Relaxed structures: MgCu6O8

One point defect at a time was put into MgCu6O8: O vacancy; O interstitial. The perfect cell has 30 atoms. Its lattice was held, and the atoms relaxed.

MgCu6O8 (Fm-3m), relaxed in r2SCAN:
{"group": "Fm-3m", "cell": {"a": 8.991}, "sites": [["Cu", "24d", 0, 0.25, 0.25], ["Mg", "4a", 0, 0, 0], ["O", "32f", 0.1414, 0.1414, 0.1414]]}

MgCu6O8 (Fm-3m), relaxed in PBEsol:
{"group": "Fm-3m", "cell": {"a": 8.982}, "sites": [["Cu", "24d", 0, 0.25, 0.25], ["Mg", "4a", 0, 0, 0], ["O", "32f", 0.141, 0.141, 0.141]]}

MgCu6O8 (Fm-3m), relaxed in r2SCAN+D3(BJ):
{"group": "Fm-3m", "cell": {"a": 8.963}, "sites": [["Cu", "24d", 0, 0.25, 0.25], ["Mg", "4a", 0, 0, 0], ["O", "32f", 0.1413, 0.1413, 0.1413]]}

A neutral O vacancy in MgCu6O8 (Fm-3m), 30-atom cell, relaxed in r2SCAN:
29
Lattice="-4.4953 0 4.4953 -4.4953 0 -4.4953 0 -8.9906 0" pbc="T T T"
O -3.294 -1.097 -3.294
O -5.574 -7.75 -3.197
Cu -2.291 -8.907 -2.291
Cu -4.524 -2.185 -2.293
Cu -6.712 -8.961 -2.216
Cu -4.395 -6.746 -2.192
Cu -6.73 -4.474 -2.235
Cu -2.247 -4.509 -2.247
O -1.285 -7.745 -1.285
O -5.752 -5.686 -1.257
O -5.8 -3.153 -1.305
O -3.274 -3.225 -1.336
O -1.313 -1.35 -1.313
O -3.156 -5.802 -1.217
O -7.693 -7.75 -1.079
Mg -0.11 -0.097 -0.11
Mg -4.508 -4.503 -0.012
Cu -2.29 -2.285 -0.039
Cu -6.789 -2.185 -0.029
Cu -2.16 -6.764 0.061
Cu -6.687 -6.746 0.101
O -3.265 -3.274 1.23
O -5.831 -3.225 1.221
O -1.355 -1.273 1.224
O -5.712 -5.802 1.339
O -3.159 -5.818 1.337
Cu -4.535 -2.285 2.205
Cu -4.434 -6.764 2.336
O -3.271 -1.273 3.14

A neutral O vacancy in MgCu6O8 (Fm-3m), 30-atom cell, relaxed in PBEsol:
29
Lattice="-4.4908 0 4.4908 -4.4908 0 -4.4908 0 -8.9816 0" pbc="T T T"
O -3.286 -1.101 -3.286
O -5.576 -7.741 -3.202
Cu -2.288 -8.903 -2.288
Cu -4.513 -2.184 -2.282
Cu -6.702 -8.948 -2.212
Cu -4.396 -6.74 -2.204
Cu -6.724 -4.472 -2.234
Cu -2.248 -4.504 -2.248
O -1.288 -7.737 -1.288
O -5.749 -5.692 -1.258
O -5.785 -3.162 -1.294
O -3.268 -3.225 -1.323
O -1.304 -1.34 -1.304
O -3.164 -5.797 -1.226
O -7.692 -7.741 -1.085
Mg -0.103 -0.089 -0.103
Mg -4.502 -4.503 -0.012
Cu -2.281 -2.28 -0.032
Cu -6.773 -2.184 -0.022
Cu -2.168 -6.758 0.054
Cu -6.695 -6.74 0.095
O -3.259 -3.267 1.232
O -5.813 -3.225 1.223
O -1.342 -1.266 1.23
O -5.717 -5.797 1.326
O -3.171 -5.802 1.32
Cu -4.522 -2.28 2.21
Cu -4.437 -6.758 2.323
O -3.26 -1.266 3.149

A neutral O vacancy in MgCu6O8 (Fm-3m), 30-atom cell, relaxed in r2SCAN+D3(BJ):
29
Lattice="-4.4813 0 4.4813 -4.4813 0 -4.4813 0 -8.9626 0" pbc="T T T"
O -3.288 -1.089 -3.288
O -5.549 -7.728 -3.186
Cu -2.292 -8.865 -2.292
Cu -4.512 -2.176 -2.29
Cu -6.69 -8.931 -2.209
Cu -4.367 -6.731 -2.185
Cu -6.707 -4.464 -2.226
Cu -2.239 -4.495 -2.239
O -1.28 -7.719 -1.28
O -5.731 -5.676 -1.25
O -3.268 -3.215 -1.335
O -5.783 -3.143 -1.301
O -1.317 -1.34 -1.317
O -3.141 -5.782 -1.206
O -7.667 -7.728 -1.068
Mg -0.112 -0.097 -0.112
Mg -4.494 -4.491 -0.013
Cu -2.287 -2.277 -0.044
Cu -6.771 -2.176 -0.031
Cu -6.667 -6.731 0.114
Cu -2.147 -6.743 0.065
O -3.256 -3.267 1.225
O -5.817 -3.215 1.213
O -1.355 -1.268 1.215
O -5.687 -5.782 1.34
O -3.145 -5.803 1.336
Cu -4.525 -2.277 2.194
Cu -4.416 -6.743 2.334
O -3.266 -1.268 3.126

A neutral O interstitial in MgCu6O8 (Fm-3m), 30-atom cell, relaxed in r2SCAN:
31
Lattice="-4.4953 0 4.4953 -4.4953 0 -4.4953 0 -8.9906 0" pbc="T T T"
O -3.233 -1.266 -3.226
Cu -4.508 -2.372 -2.359
Cu -4.478 -6.734 -2.274
O -5.746 -5.772 -1.301
O -3.205 -5.774 -1.296
O -3.211 -3.246 -1.289
O -1.274 -1.266 -1.267
O -5.783 -3.203 -1.229
Cu -6.724 -6.727 -0.023
Cu -2.227 -6.734 -0.023
Mg -4.488 -4.482 -0.012
Cu -2.141 -2.372 0.008
Cu -6.757 -2.248 0.007
Mg -0.005 -0.001 0
O -0.697 -3.851 0.692
O -5.746 -5.752 1.245
O -3.2 -5.772 1.246
O -7.702 -7.722 1.251
O -1.263 -7.722 1.258
O -5.777 -3.208 1.276
O -3.272 -3.203 1.282
O -1.292 -1.251 1.287
Cu -2.089 -4.468 2.083
Cu -2.243 -8.98 2.238
Cu -4.477 -6.727 2.223
Cu -6.74 -4.499 2.24
Cu -6.743 -0.009 2.243
Cu -4.508 -2.248 2.257
O -5.752 -7.722 3.202
O -3.22 -7.703 3.215
O -3.232 -1.258 3.227

A neutral O interstitial in MgCu6O8 (Fm-3m), 30-atom cell, relaxed in PBEsol:
31
Lattice="-4.4908 0 4.4908 -4.4908 0 -4.4908 0 -8.9816 0" pbc="T T T"
O -3.231 -1.262 -3.226
Cu -4.501 -2.378 -2.368
Cu -4.474 -6.732 -2.268
O -5.739 -5.763 -1.297
O -3.207 -5.766 -1.289
O -3.207 -3.246 -1.289
O -1.269 -1.262 -1.265
O -5.772 -3.205 -1.224
Cu -6.717 -6.724 -0.022
Cu -2.228 -6.732 -0.022
Mg -4.482 -4.48 -0.014
Cu -2.128 -2.378 0.005
Cu -6.748 -2.244 0.007
Mg -0.006 -0.001 0.001
O -0.708 -3.795 0.703
O -7.698 -7.719 1.248
O -3.199 -5.763 1.243
O -5.735 -5.748 1.24
O -1.26 -7.717 1.255
O -5.765 -3.211 1.27
O -3.271 -3.205 1.276
O -1.288 -1.24 1.283
Cu -2.092 -4.466 2.087
Cu -2.243 -8.969 2.238
Cu -4.473 -6.724 2.221
Cu -6.731 -4.499 2.235
Cu -6.734 -0.01 2.238
Cu -4.502 -2.244 2.253
O -5.744 -7.719 3.202
O -3.222 -7.7 3.217
O -3.23 -1.254 3.225

A neutral O interstitial in MgCu6O8 (Fm-3m), 30-atom cell, relaxed in r2SCAN+D3(BJ):
31
Lattice="-4.4813 0 4.4813 -4.4813 0 -4.4813 0 -8.9626 0" pbc="T T T"
O -3.224 -1.261 -3.217
Cu -4.494 -2.362 -2.351
Cu -4.465 -6.711 -2.267
O -5.729 -5.752 -1.295
O -3.196 -5.753 -1.29
O -3.202 -3.234 -1.284
O -1.27 -1.261 -1.263
O -5.764 -3.194 -1.227
Cu -6.705 -6.704 -0.022
Cu -2.22 -6.711 -0.022
Mg -4.475 -4.467 -0.012
Cu -2.136 -2.362 0.007
Cu -6.737 -2.242 0.006
Mg -0.005 0 0
O -0.681 -3.855 0.676
O -7.679 -7.698 1.248
O -3.192 -5.752 1.243
O -5.729 -5.733 1.242
O -1.259 -7.698 1.254
O -5.757 -3.199 1.271
O -3.259 -3.194 1.278
O -1.287 -1.248 1.282
Cu -2.083 -4.455 2.078
Cu -2.237 -8.953 2.232
Cu -4.464 -6.704 2.218
Cu -6.719 -4.484 2.233
Cu -6.723 -0.008 2.237
Cu -4.493 -2.242 2.251
O -5.734 -7.698 3.193
O -3.211 -7.68 3.206
O -3.222 -1.253 3.217
